Relaxed surfaces of ZnRh2Se4 (Fd-3m)

Miller indices refer to the conventional cell with roughly a = 10.4 Å. A slab's termination, or an adsorbate's site, needn't be the most stable one. Unless it was free, the lattice is the bulk crystal's, which may come from another functional.

A (100) slab (16 Rh, 32 Se and 8 Zn atoms), relaxed in r2SCAN+rVV10 with the first 26 atoms held:
56
Lattice="7.3611 0 0 0 14.7222 0 0 0 24.7502" pbc="T T F"
Se 1.664 1.84 10.949
Se 5.697 1.84 10.949
Se 1.664 9.201 10.949
Se 5.697 9.201 10.949
Rh 0 0 11.074
Rh 0 3.681 11.074
Rh 0 7.361 11.074
Rh 0 11.042 11.074
Se 1.664 5.521 11.198
Se 5.697 5.521 11.198
Se 1.664 12.882 11.198
Se 5.697 12.882 11.198
Zn 3.681 1.84 12.375
Zn 3.681 9.201 12.375
Se 0 3.856 13.552
Se 0 7.185 13.552
Se 0 11.218 13.552
Se 0 14.546 13.552
Rh 1.84 5.521 13.676
Rh 5.521 5.521 13.676
Rh 1.84 12.882 13.676
Rh 5.521 12.882 13.676
Se 3.681 3.856 13.801
Se 3.681 7.185 13.801
Se 3.681 11.218 13.801
Se 3.681 14.546 13.801
Se 3.681 0.211 8.364
Se 0 0.358 8.362
Se 3.681 3.512 8.418
Se 3.681 7.529 8.418
Se 0 10.683 8.362
Se 3.681 10.83 8.364
Rh 1.885 1.905 8.607
Rh 5.476 1.905 8.607
Se 0 3.573 8.556
Se 0 7.468 8.556
Rh 1.885 9.136 8.607
Rh 5.476 9.136 8.607
Zn 0 12.882 8.998
Zn 3.681 12.882 9.649
Zn 3.681 5.521 9.768
Zn 0 1.908 15.052
Zn 0 9.134 15.052
Zn 0 12.882 15.687
Rh 3.681 0.097 16.144
Rh 3.681 3.7 16.141
Rh 3.681 7.342 16.141
Rh 3.681 10.945 16.144
Se 2.01 5.521 16.197
Se 5.351 5.521 16.197
Se 2.04 1.865 16.364
Se 5.321 1.865 16.364
Se 2.04 9.176 16.364
Se 5.321 9.176 16.364
Se 2.143 12.882 16.422
Se 5.218 12.882 16.422

A (111) slab (16 Rh, 32 Se and 8 Zn atoms), relaxed in r2SCAN+rVV10:
56
Lattice="7.3611 0 0 0 12.7498 0 0 0 26.3606" pbc="T T F"
Rh 5.521 3.138 7.408
Zn 1.84 5.411 8.54
Se 1.84 7.708 8.653
Se 0.234 10.56 8.678
Se 3.446 10.56 8.678
Se 5.521 1.239 8.821
Se 3.863 4.12 8.787
Se 7.178 4.12 8.787
Se 5.521 7.434 8.819
Se 1.84 1.078 8.894
Zn 5.521 11.493 8.919
Rh 0.002 8.515 10.121
Rh 3.679 8.515 10.121
Rh 0.003 2.116 10.234
Rh 3.677 2.116 10.234
Rh 5.521 5.338 10.186
Rh 1.84 11.696 10.178
Se 1.84 9.56 11.445
Se 5.521 3.202 11.546
Se 5.521 9.373 11.549
Se 0.187 0.087 11.635
Se 3.493 0.087 11.635
Se 1.84 2.97 11.638
Se 3.848 6.512 11.553
Se 7.193 6.512 11.553
Zn 1.84 5.332 12.386
Zn 5.521 11.687 12.471
Rh 5.521 7.448 13.137
Rh 1.84 1.052 13.223
Zn 1.84 9.563 13.89
Zn 5.521 3.168 13.974
Se 5.521 5.53 14.722
Se 3.868 8.413 14.725
Se 7.174 8.413 14.725
Se 0.168 1.987 14.808
Se 3.513 1.987 14.808
Se 1.84 5.298 14.815
Se 1.84 11.877 14.812
Se 5.521 11.69 14.916
Rh 3.684 6.384 16.127
Rh 7.358 6.384 16.127
Rh 1.84 3.162 16.175
Rh 5.521 9.554 16.182
Rh 3.682 12.735 16.239
Rh 7.359 12.735 16.239
Zn 1.84 9.757 17.442
Se 1.84 1.066 17.541
Se 1.84 7.26 17.54
Se 5.521 7.422 17.467
Se 0.183 4.38 17.574
Se 3.498 4.38 17.574
Se 5.521 0.792 17.708
Se 3.915 10.69 17.683
Se 7.127 10.69 17.683
Zn 5.521 3.089 17.82
Rh 1.84 5.362 18.953

A (100) slab (8 Rh, 16 Se and 4 Zn atoms), relaxed in r2SCAN+rVV10 with the first 14 atoms held:
28
Lattice="7.3611 0 0 0 7.3611 0 0 0 23.5733" pbc="T T F"
Se 0.176 0 9.773
Se 3.505 0 9.773
Rh 1.84 1.84 9.897
Rh 1.84 5.521 9.897
Se 0.176 3.681 10.021
Se 3.505 3.681 10.021
Zn 5.521 0 11.198
Se 1.84 2.016 12.375
Se 1.84 5.345 12.375
Rh 0 3.681 12.499
Rh 3.681 3.681 12.499
Se 5.521 2.016 12.624
Se 5.521 5.345 12.624
Zn 1.84 0 13.801
Se 5.521 1.634 7.214
Se 5.521 5.727 7.214
Rh 3.687 0 7.447
Rh 7.354 0 7.447
Se 1.84 1.671 7.389
Se 1.84 5.69 7.389
Zn 5.521 3.681 8.493
Rh 5.521 1.745 15.024
Se 3.991 3.681 15.047
Se 7.051 3.681 15.047
Rh 5.521 5.616 15.024
Se 3.849 0 15.243
Se 7.193 0 15.243
Zn 1.84 3.681 15.63

A (311) slab (16 Rh, 32 Se and 8 Zn atoms), relaxed in r2SCAN+rVV10 with the first 22 atoms held:
56
Lattice="7.3611 0 0 -3.6806 12.207 0 0 0 26.8951" pbc="T T F"
Rh 1.84 2.774 11.206
Rh 0 8.878 11.206
Rh 3.681 8.878 11.206
Zn 5.521 0.555 11.598
Se -1.84 10.436 11.803
Se 1.84 10.33 12.028
Se 0.176 4.386 12.103
Se 3.505 4.386 12.103
Rh 1.84 6.104 12.775
Se 0.176 7.821 13.448
Se 3.505 7.821 13.448
Se 1.84 1.877 13.523
Se 5.521 1.771 13.748
Zn -1.84 11.652 13.952
Rh 0 3.329 14.345
Rh 3.681 3.329 14.345
Rh 1.84 9.433 14.345
Zn -1.84 7.213 14.737
Se 1.84 4.888 14.942
Se 5.521 4.782 15.167
Se 0.176 11.044 15.242
Se 3.505 11.044 15.242
Se 3.821 6.9 7.064
Se 5.537 0.863 7.225
Se 1.848 0.688 7.437
Rh -0.007 2.208 8.152
Rh 3.696 2.201 8.154
Rh -2.033 8.324 8.152
Zn 1.783 10.949 8.184
Se 5.529 3.813 8.578
Zn 2.44 6.017 8.681
Se 1.859 3.691 8.865
Se -0.216 9.91 8.943
Se 3.859 9.986 9.007
Rh -1.841 11.694 9.65
Se 0.19 1.186 10.29
Se 3.491 1.182 10.29
Se -1.841 7.414 10.375
Se 1.852 7.319 10.629
Zn 5.526 4.846 10.724
Rh 5.531 0.528 15.912
Se -0.186 2.264 16.597
Se 3.878 2.259 16.599
Se 1.825 8.534 16.653
Se -1.851 8.455 16.85
Zn 1.903 6.104 17.096
Zn 1.853 1.2 17.303
Rh 5.531 4.005 17.418
Rh 3.674 9.989 17.409
Rh -0.008 9.964 17.494
Se 1.854 11.516 18.103
Se -0.147 5.454 18.326
Se 3.868 5.536 18.39
Se -1.889 11.352 18.395
Rh -1.678 7.18 18.813
Se -0.023 8.681 19.578

A (110) slab (12 Rh, 24 Se and 6 Zn atoms), relaxed in r2SCAN+rVV10 with the first 14 atoms held:
42
Lattice="7.3611 0 0 0 10.4102 0 0 0 23.7173" pbc="T T F"
Rh 0 0 10.851
Rh 3.681 0 10.851
Se 3.856 2.478 10.851
Se 7.185 2.478 10.851
Zn 1.84 3.904 10.851
Zn 5.521 6.506 10.851
Se 0.176 7.932 10.851
Se 3.505 7.932 10.851
Se 5.521 0.124 12.515
Se 1.84 10.286 12.515
Rh 5.521 2.603 12.691
Rh 1.84 7.808 12.691
Se 5.521 5.081 12.867
Se 1.84 5.329 12.867
Se 3.86 2.776 7.115
Se 7.182 2.776 7.115
Se 0.179 7.634 7.115
Se 3.501 7.634 7.115
Rh 0 5.205 7.36
Rh 3.681 5.205 7.36
Zn 1.84 1.85 7.857
Zn 5.521 8.56 7.857
Se 5.521 5.066 8.8
Se 1.84 5.344 8.8
Rh 5.521 2.648 8.974
Rh 1.84 7.762 8.974
Se 5.521 0.14 9.205
Se 1.84 10.27 9.205
Se 3.839 2.742 14.515
Se 7.203 2.742 14.515
Rh 0 5.205 14.532
Rh 3.681 5.205 14.532
Se 0.158 7.668 14.515
Se 3.522 7.668 14.515
Zn 1.84 1.108 14.663
Zn 5.521 9.302 14.663
Rh 5.521 2.552 16.181
Se 5.521 5.037 16.242
Se 1.84 5.374 16.242
Rh 1.84 7.858 16.181
Se 5.521 0.216 16.613
Se 1.84 10.194 16.613
